Relaxed point defects in Cu2CdGeTe4 (I-42m)

Each is one defect in a periodic cell, named by the atoms that it adds and removes. Nearby atoms may have rearranged, and its site needn't be the most stable one. Unless it was free, the lattice is the bulk crystal's, which may come from another functional.

One interstitial Cl atom (Cd6ClCu12Ge6Te24, charge -1), loosely relaxed in r2SCAN+rVV10:
49
Lattice="3.0755 -9.2264 -5.957 3.0755 9.2264 -5.957 9.2264 -3.0755 5.957" pbc="T T T"
Cu 6.208 -3.03 -8.926
Te 4.729 -1.392 -7.663
Te 7.605 1.51 -7.582
Te 4.681 4.734 -7.566
Te 7.603 -4.629 -7.517
Te 10.778 -1.409 -7.539
Cd 3.211 -3.192 -6.129
Ge 6.162 0.012 -5.975
Cd 3.097 -9.207 -5.949
Ge 6.179 -6.156 -5.913
Cd 9.27 -3.092 -5.852
Cd 9.244 3.09 -5.903
Te 4.646 1.447 -4.389
Te 7.521 4.728 -4.37
Te 7.643 -7.564 -4.297
Te 4.716 -4.708 -4.313
Te 10.91 -4.727 -4.293
Te 7.605 -1.422 -4.304
Te 13.758 -1.433 -4.313
Te 10.881 1.448 -4.297
Te 4.735 7.655 -4.302
Cu 3.062 -0.058 -3.058
Cu 5.928 3.205 -3.112
Cu 6.156 -9.159 -2.958
Cu 3.044 -6.108 -2.965
Cu 6.204 -3.104 -2.988
Cu 12.272 -3.011 -2.952
Cu 9.193 0.048 -2.97
Cu 9.251 -6.119 -2.938
Cu 8.987 6.122 -2.896
Te 7.825 1.957 -1.971
Te 10.686 -7.833 -1.71
Te 4.563 -1.62 -1.718
Te 10.747 4.588 -1.695
Te 7.776 -4.546 -1.603
Te 10.625 -1.601 -1.628
Te 1.715 1.592 -1.615
Cd 5.854 0.514 -0.529
Ge 9.245 -9.202 -0.002
Ge 3.082 -2.98 -0.036
Cd 12.223 0.048 -0.001
Ge 9.331 3.072 -0.018
Ge 9.286 -3.171 0.101
Cl 8.05 -0.032 0.514
Te 10.874 -4.717 1.505
Te 10.738 1.627 1.766
Te 8.168 -2.307 2.311
Cu 9.303 -6.134 2.922
Cu 9.281 -0.049 3.029

One interstitial Cl atom (Cd6ClCu12Ge6Te24, charge +1), relaxed in r2SCAN+rVV10:
49
Lattice="3.0755 -9.2264 -5.957 3.0755 9.2264 -5.957 9.2264 -3.0755 5.957" pbc="T T T"
Cu 6.165 -3.067 -8.911
Te 11.09 -1.782 -7.683
Te 7.55 -4.73 -7.573
Te 4.695 -1.42 -7.635
Te 4.663 4.571 -7.498
Cl 8.95 0.432 -7.286
Te 6.99 2.115 -7.188
Ge 6.098 -6.216 -5.978
Cd 9.176 -3.052 -5.988
Ge 12.253 -0.051 -6.048
Cd 15.332 -3.095 -5.908
Ge 6.152 6.099 -5.906
Ge 5.9 0.079 -5.836
Te 7.675 -7.601 -4.412
Te 4.731 -4.65 -4.379
Te 13.678 -1.452 -4.37
Te 7.562 -1.371 -4.364
Te 10.821 -4.67 -4.335
Te 10.86 1.393 -4.334
Te 4.7 7.579 -4.328
Te 4.507 1.414 -4.109
Te 7.54 4.722 -4.145
Cu 6.625 -9.602 -3.343
Cu 2.937 -5.994 -3.271
Cu 9.217 -6.146 -2.996
Cu 12.287 -3.084 -2.985
Cu 6.167 -3.024 -3.013
Cu 9.23 -0.027 -2.997
Cu 12.371 2.935 -3.012
Cu 6.083 3.02 -2.909
Cu 2.923 -0.104 -2.841
Te 10.637 -7.807 -1.689
Te 7.739 -4.538 -1.702
Te 10.672 -1.651 -1.653
Te 7.778 1.586 -1.678
Te 4.479 -1.703 -1.634
Te 1.507 1.593 -1.618
Te 10.812 4.357 -1.594
Cd 12.281 -6.171 -0.088
Cd 6.162 -0.069 -0.068
Ge 9.236 -3.136 -0.048
Ge 9.169 3.052 0.006
Cd 12.168 -0.073 0.128
Cd 6.258 -5.95 0.208
Te 10.67 -4.601 1.617
Te 7.831 -1.66 1.573
Te 10.635 1.676 1.688
Cu 6.447 -3.305 2.884
Cu 9.207 -0.005 2.954

One interstitial Cl atom (Cd6ClCu12Ge6Te24, atomic moments summing to 0.7 μB), relaxed in r2SCAN+rVV10:
49
Lattice="3.0755 -9.2264 -5.957 3.0755 9.2264 -5.957 9.2264 -3.0755 5.957" pbc="T T T"
Cu 6.136 -3.085 -8.913
Te 11.085 -1.8 -7.702
Te 7.553 -4.734 -7.58
Te 4.701 -1.43 -7.623
Te 4.627 4.681 -7.546
Cl 8.939 0.495 -7.234
Te 6.846 2.275 -7.139
Ge 12.214 -0.054 -6.058
Ge 6.099 -6.212 -5.982
Cd 9.181 -3.05 -5.989
Cd 15.319 -3.074 -5.907
Ge 6.046 0.058 -5.864
Cd 3.039 3 -5.855
Ge 6.13 6.131 -5.894
Cd 9.267 3.217 -5.774
Te 7.648 -7.622 -4.399
Te 4.735 -4.636 -4.398
Te 13.664 -1.43 -4.37
Te 10.833 -4.694 -4.347
Te 7.597 -1.472 -4.285
Te 10.839 1.391 -4.318
Te 4.665 7.602 -4.313
Te 4.555 1.376 -4.147
Te 7.524 4.741 -4.134
Cu 6.561 -9.586 -3.27
Cu 2.91 -5.942 -3.31
Cu 9.224 -6.169 -3.012
Cu 12.303 -3.103 -3.002
Cu 9.25 -0.069 -2.967
Cu 6.18 -3.101 -2.938
Cu 2.96 -0.101 -2.87
Cu 6.078 3.004 -2.913
Te 10.64 -7.819 -1.685
Te 7.789 1.576 -1.691
Te 7.764 -4.595 -1.646
Te 4.491 -1.709 -1.631
Te 10.722 -1.663 -1.638
Te 1.523 1.575 -1.629
Te 10.796 4.377 -1.587
Cd 12.286 -6.161 -0.111
Ge 9.253 -3.127 -0.052
Cd 6.156 -0.05 -0.073
Ge 9.183 3.031 0.002
Te 10.68 -4.584 1.602
Te 7.829 -1.657 1.561
Te 10.657 1.629 1.655
Cu 9.246 -6.225 2.9
Cu 6.451 -3.303 2.87
Cu 9.211 -0.015 2.953
